Relaxed point defects in BSe3W (P-3m1)

Each is one defect in a periodic cell, named by the atoms that it adds and removes. Nearby atoms may have rearranged, and its site needn't be the most stable one. Unless it was free, the lattice is the bulk crystal's, which may come from another functional.

One B vacancy (B17Se54W18, charge -3), loosely relaxed in r2SCAN+rVV10:
89
Lattice="9.8552 0 0 4.9276 8.5349 0 0 0 20.4964" pbc="T T T"
B 9.108 0.916 0.481
B 6.475 0.007 0.734
B 4.948 2.895 0.811
B 9.847 5.626 0.764
B 6.616 5.664 0.795
B 13.159 5.833 0.791
B 8.152 8.487 0.841
B 1.679 2.893 0.905
B 8.347 2.363 1.032
Se 8.242 4.479 1.52
Se 9.82 7.552 1.648
Se 13.106 7.817 1.601
Se 3.339 1.914 1.722
Se 4.928 4.807 1.701
Se 11.542 4.845 1.731
Se 6.478 1.832 1.795
Se 6.692 7.421 1.838
Se 10.147 1.866 2.078
Se 1.679 0.903 5.142
Se 4.943 0.906 5.14
Se 8.23 0.918 5.137
Se 3.304 3.763 5.133
Se 6.591 3.763 5.129
Se 9.881 3.768 5.14
Se 4.946 6.609 5.128
Se 8.243 6.6 5.132
Se 11.519 6.612 5.138
W 1.671 2.812 6.806
W 4.954 2.816 6.801
W 8.241 2.818 6.804
W 3.313 5.663 6.807
W 6.601 5.665 6.799
W 9.884 5.663 6.816
W 4.956 8.508 6.802
W 8.243 8.492 6.819
W 11.526 8.509 6.811
Se 1.664 0.912 8.48
Se 4.951 0.92 8.481
Se 8.236 0.917 8.477
Se 3.31 3.76 8.473
Se 6.59 3.763 8.472
Se 9.879 3.758 8.478
Se 4.955 6.61 8.472
Se 8.232 6.597 8.487
Se 11.523 6.608 8.48
Se 3.281 1.925 12.035
Se 6.574 1.927 12.037
Se 9.851 1.929 12.039
Se 4.938 4.775 12.023
Se 8.217 4.775 12.045
Se 11.491 4.774 12.027
Se 6.57 7.62 12.041
Se 9.855 7.619 12.039
Se 13.142 7.625 12.026
W 3.279 0.029 13.709
W 6.573 0.025 13.706
W 9.844 0.027 13.708
W 4.92 2.884 13.697
W 8.207 2.874 13.714
W 11.49 2.879 13.702
W 6.56 5.715 13.71
W 9.856 5.719 13.711
W 13.139 5.718 13.681
Se 3.284 1.937 15.371
Se 6.56 1.933 15.373
Se 9.858 1.933 15.38
Se 4.919 4.776 15.377
Se 8.214 4.774 15.385
Se 11.506 4.775 15.377
Se 6.567 7.619 15.379
Se 9.859 7.624 15.379
Se 13.141 7.61 15.376
Se 8.026 0.891 18.36
Se 4.812 1 18.733
Se 6.464 3.879 18.657
Se 8.17 6.642 18.737
Se 11.424 6.666 18.713
Se 1.576 1.057 18.756
Se 3.247 3.846 18.806
Se 9.835 3.779 18.751
Se 4.906 6.806 18.822
B 6.515 0.055 19.523
B 9.637 0.294 19.502
B 4.928 2.932 19.621
B 9.849 5.638 19.583
B 6.507 5.688 19.61
B 13.117 5.792 19.614
B 3.189 0.011 19.652
B 11.443 2.935 19.702

One B vacancy (B17Se54W18, charge -2, atomic moments summing to 0.7 μB), relaxed in r2SCAN+rVV10:
89
Lattice="9.8552 0 0 4.9276 8.5349 0 0 0 20.4964" pbc="T T T"
B 9.134 0.894 0.51
B 4.947 2.895 0.819
B 9.85 5.636 0.778
B 6.606 5.672 0.796
B 13.16 5.826 0.795
B 8.15 8.489 0.848
B 11.388 8.534 0.755
B 1.688 2.898 0.921
B 8.362 2.376 1.04
Se 8.244 4.486 1.515
Se 13.097 7.819 1.605
Se 3.34 1.915 1.735
Se 4.928 4.808 1.706
Se 11.542 4.851 1.74
Se 9.809 7.553 1.67
Se 6.49 1.835 1.785
Se 6.685 7.423 1.834
Se 10.147 1.869 2.077
Se 6.593 3.76 5.146
Se 4.946 6.605 5.146
Se 1.679 0.901 5.161
Se 4.945 0.906 5.156
Se 8.233 0.916 5.155
Se 3.306 3.759 5.153
Se 9.882 3.764 5.156
Se 8.242 6.597 5.15
Se 11.521 6.609 5.155
W 1.672 2.81 6.821
W 4.956 2.813 6.817
W 8.241 2.817 6.819
W 3.315 5.66 6.822
W 6.6 5.662 6.816
W 9.885 5.66 6.829
W 4.956 8.504 6.819
W 8.245 8.492 6.832
W 11.526 8.506 6.826
Se 1.664 0.91 8.493
Se 4.952 0.916 8.496
Se 8.236 0.916 8.491
Se 3.309 3.757 8.488
Se 6.59 3.76 8.486
Se 9.88 3.755 8.49
Se 4.953 6.606 8.488
Se 8.234 6.596 8.498
Se 11.523 6.604 8.494
Se 3.285 1.926 12.009
Se 6.571 1.93 12.01
Se 9.853 1.928 12.011
Se 4.932 4.775 12.006
Se 8.213 4.774 12.016
Se 11.493 4.773 12.004
Se 6.572 7.619 12.014
Se 9.855 7.621 12.013
Se 13.142 7.623 12.003
W 3.279 0.03 13.682
W 6.569 0.029 13.678
W 9.847 0.027 13.68
W 4.92 2.879 13.675
W 8.206 2.872 13.684
W 11.491 2.874 13.676
W 6.562 5.717 13.684
W 9.851 5.718 13.682
W 13.135 5.719 13.664
Se 3.284 1.935 15.345
Se 6.562 1.933 15.344
Se 9.856 1.929 15.349
Se 4.919 4.778 15.349
Se 11.503 4.774 15.346
Se 9.858 7.624 15.345
Se 13.141 7.612 15.344
Se 8.213 4.774 15.355
Se 6.569 7.62 15.351
Se 8.011 0.918 18.444
Se 6.448 3.873 18.649
Se 4.806 0.999 18.731
Se 9.869 3.817 18.748
Se 8.169 6.649 18.736
Se 11.436 6.673 18.7
Se 1.574 1.053 18.759
Se 3.252 3.851 18.791
Se 4.9 6.8 18.825
B 6.491 0.059 19.547
B 9.661 0.261 19.538
B 4.924 2.915 19.633
B 6.51 5.695 19.616
B 9.839 5.663 19.595
B 13.113 5.787 19.621
B 3.188 0.015 19.66
B 11.436 2.926 19.718

One interstitial W atom (B18Se54W19, charge +2), loosely relaxed in r2SCAN+rVV10:
91
Lattice="9.8552 0 0 4.9276 8.5349 0 0 0 20.4964" pbc="T T T"
B 0.004 0.004 0.84
B 3.29 0.004 0.84
B 6.575 0.004 0.84
B 1.647 2.849 0.84
B 4.932 2.849 0.841
B 8.217 2.849 0.84
B 3.289 5.694 0.84
B 6.575 5.694 0.84
B 9.86 5.694 0.839
Se 9.861 1.902 1.749
Se 8.219 4.747 1.75
Se 11.504 4.747 1.75
Se 6.577 7.592 1.749
Se 13.147 7.592 1.75
Se 3.29 1.902 1.751
Se 6.576 1.902 1.751
Se 4.933 4.747 1.751
Se 9.861 7.591 1.75
Se 1.635 0.939 5.305
Se 4.919 0.934 5.299
Se 8.201 0.939 5.308
Se 3.274 3.789 5.298
Se 6.557 3.783 5.295
Se 9.844 3.786 5.287
Se 4.916 6.627 5.308
Se 8.203 6.626 5.287
Se 11.483 6.626 5.287
W 4.924 2.84 6.967
W 8.217 2.858 6.965
W 11.478 2.857 6.966
W 6.585 5.684 6.966
W 9.849 5.684 6.972
W 13.111 5.693 6.97
W 4.925 8.53 6.955
W 8.214 8.506 6.967
W 11.489 8.503 6.97
Se 4.918 0.933 8.624
Se 1.661 0.956 8.623
Se 8.175 0.956 8.626
Se 3.272 3.785 8.626
Se 6.558 3.784 8.628
Se 9.84 3.791 8.637
Se 4.918 6.596 8.627
Se 8.206 6.621 8.637
Se 11.477 6.623 8.641
W 14.779 8.53 10.244
Se 3.303 1.91 11.85
Se 6.574 1.911 11.854
Se 9.862 1.931 11.86
Se 4.939 4.742 11.854
Se 8.221 4.749 11.862
Se 11.507 4.745 11.866
Se 6.605 7.579 11.863
Se 9.862 7.598 11.868
Se 13.115 7.575 11.869
W 3.291 0.029 13.523
W 6.565 0.025 13.525
W 9.854 0 13.535
W 1.668 2.838 13.521
W 4.931 2.849 13.519
W 8.196 2.847 13.524
W 3.301 5.674 13.525
W 6.562 5.676 13.524
W 9.856 5.692 13.525
Se 3.297 1.906 15.203
Se 6.576 1.905 15.202
Se 9.863 1.904 15.184
Se 4.936 4.746 15.203
Se 8.221 4.749 15.196
Se 11.506 4.744 15.195
Se 6.578 7.594 15.184
Se 9.86 7.597 15.195
Se 13.145 7.591 15.187
Se 1.636 0.942 18.746
Se 4.922 0.943 18.746
Se 8.206 0.943 18.746
Se 3.279 3.788 18.746
Se 6.564 3.788 18.745
Se 9.849 3.787 18.744
Se 4.922 6.632 18.746
Se 8.207 6.633 18.745
Se 11.493 6.633 18.744
B 4.923 2.841 19.656
B 8.208 2.841 19.655
B 11.493 2.841 19.655
B 6.566 5.686 19.656
B 9.851 5.686 19.654
B 13.136 5.686 19.656
B 8.208 8.531 19.655
B 11.493 8.531 19.656
B 14.778 8.531 19.655

One interstitial W atom (B18Se54W19, charge +1, atomic moments summing to 0.8 μB), loosely relaxed in r2SCAN+rVV10:
91
Lattice="9.8552 0 0 4.9276 8.5349 0 0 0 20.4964" pbc="T T T"
B 0.005 0.004 0.839
B 3.29 0.004 0.839
B 6.574 0.004 0.84
B 1.647 2.849 0.839
B 4.931 2.849 0.842
B 8.217 2.849 0.839
B 3.289 5.694 0.84
B 6.575 5.694 0.839
B 9.86 5.694 0.837
Se 11.503 4.747 1.75
Se 3.289 1.901 1.753
Se 6.576 1.901 1.752
Se 9.861 1.902 1.75
Se 4.934 4.748 1.752
Se 8.219 4.747 1.75
Se 6.577 7.592 1.75
Se 9.861 7.591 1.75
Se 13.146 7.592 1.75
Se 1.62 0.932 5.316
Se 4.919 0.933 5.297
Se 8.212 0.931 5.318
Se 3.273 3.788 5.298
Se 6.555 3.782 5.298
Se 9.842 3.787 5.286
Se 4.915 6.642 5.319
Se 8.203 6.624 5.285
Se 11.477 6.622 5.282
W 4.921 2.837 6.969
W 8.222 2.854 6.964
W 11.471 2.858 6.96
W 6.584 5.691 6.964
W 9.847 5.682 6.972
W 13.108 5.699 6.965
W 8.212 8.499 6.959
W 11.491 8.497 6.963
W 14.778 8.53 6.989
Se 4.917 0.926 8.618
Se 1.69 0.971 8.65
Se 3.267 3.788 8.618
Se 6.559 3.784 8.621
Se 9.84 3.788 8.636
Se 8.204 6.621 8.635
Se 11.476 6.622 8.639
Se 8.152 0.962 8.653
Se 4.913 6.577 8.654
W -0.001 0 10.245
Se 9.866 1.955 11.838
Se 6.627 7.569 11.837
Se 13.09 7.56 11.84
Se 3.305 1.911 11.852
Se 6.577 1.911 11.857
Se 4.941 4.745 11.856
Se 8.222 4.748 11.871
Se 11.512 4.745 11.871
Se 9.863 7.605 11.873
W 0.002 0.001 13.502
W 3.288 0.035 13.526
W 6.567 0.032 13.531
W 1.671 2.833 13.526
W 4.933 2.85 13.519
W 8.195 2.841 13.528
W 3.308 5.673 13.53
W 6.559 5.677 13.528
W 9.858 5.694 13.522
Se 3.301 1.909 15.208
Se 6.576 1.908 15.206
Se 9.864 1.89 15.173
Se 4.938 4.744 15.205
Se 8.225 4.75 15.194
Se 11.507 4.744 15.195
Se 6.567 7.599 15.173
Se 9.861 7.598 15.196
Se 13.159 7.599 15.175
Se 1.636 0.942 18.744
Se 4.921 0.944 18.745
Se 8.205 0.943 18.745
Se 3.279 3.788 18.745
Se 6.563 3.788 18.745
Se 9.849 3.787 18.742
Se 4.921 6.632 18.745
Se 8.206 6.633 18.742
Se 11.492 6.633 18.742
B 4.923 2.841 19.658
B 8.208 2.841 19.656
B 11.493 2.84 19.655
B 6.566 5.686 19.656
B 9.851 5.686 19.653
B 13.135 5.686 19.656
B 8.208 8.531 19.656
B 11.493 8.53 19.656
B 14.778 8.53 19.656

Se in place of one B atom (B17Se55W18, charge +1), loosely relaxed in r2SCAN+rVV10:
90
Lattice="9.8552 0 0 4.9276 8.5349 0 0 0 20.4964" pbc="T T T"
Se 4.968 8.366 0.72
B 1.651 2.799 0.795
B 8.197 2.794 0.781
B 9.859 5.647 0.818
B 11.495 8.497 0.813
B 4.92 2.846 0.856
B 6.608 5.678 0.877
B 13.098 5.66 0.854
B 8.234 8.478 0.854
Se 3.283 1.865 1.746
Se 6.573 1.862 1.733
Se 8.234 4.651 1.715
Se 11.486 4.666 1.724
Se 9.88 7.557 1.738
Se 9.852 1.977 1.776
Se 4.923 4.762 1.779
Se 12.781 7.427 1.93
Se 7.032 7.369 2.045
Se 1.625 0.918 5.244
Se 4.908 0.918 5.239
Se 8.194 0.917 5.243
Se 3.267 3.769 5.243
Se 6.554 3.765 5.24
Se 9.839 3.761 5.242
Se 4.909 6.614 5.244
Se 8.206 6.603 5.262
Se 11.476 6.607 5.253
W 1.635 2.822 6.909
W 4.914 2.82 6.904
W 8.201 2.82 6.908
W 3.275 5.669 6.911
W 6.557 5.663 6.911
W 9.845 5.658 6.92
W 4.916 8.513 6.91
W 8.2 8.512 6.911
W 11.484 8.51 6.909
Se 1.625 0.92 8.575
Se 4.91 0.923 8.573
Se 8.194 0.92 8.575
Se 3.27 3.766 8.574
Se 6.551 3.763 8.573
Se 9.839 3.758 8.578
Se 4.912 6.612 8.573
Se 8.196 6.609 8.578
Se 11.482 6.61 8.58
Se 3.306 1.912 11.933
Se 6.591 1.913 11.935
Se 9.874 1.915 11.935
Se 4.95 4.759 11.933
Se 8.235 4.758 11.939
Se 11.519 4.76 11.935
Se 6.593 7.602 11.936
Se 9.878 7.602 11.938
Se 13.163 7.605 11.934
W 0.017 0.011 13.599
W 3.303 0.012 13.601
W 6.586 0.012 13.601
W 1.657 2.857 13.597
W 4.942 2.857 13.596
W 8.226 2.856 13.601
W 3.301 5.701 13.598
W 6.584 5.701 13.601
W 9.869 5.699 13.603
Se 3.307 1.913 15.259
Se 6.586 1.915 15.261
Se 9.879 1.913 15.26
Se 4.947 4.756 15.264
Se 8.232 4.757 15.267
Se 11.521 4.757 15.264
Se 6.592 7.604 15.263
Se 9.878 7.603 15.266
Se 13.164 7.602 15.263
Se 1.697 0.957 18.601
Se 8.119 0.97 18.57
Se 3.278 3.787 18.749
Se 9.843 3.77 18.699
Se 4.915 6.577 18.663
Se 8.203 6.611 18.726
Se 11.482 6.609 18.714
Se 4.904 0.931 18.761
Se 6.545 3.799 18.759
B 9.826 0.051 19.234
B 8.206 2.817 19.598
B 11.48 2.82 19.61
B 9.846 5.657 19.636
B 11.482 8.496 19.624
B 4.913 2.837 19.677
B 6.578 5.702 19.686
B 13.108 5.69 19.665
B 8.201 8.487 19.66
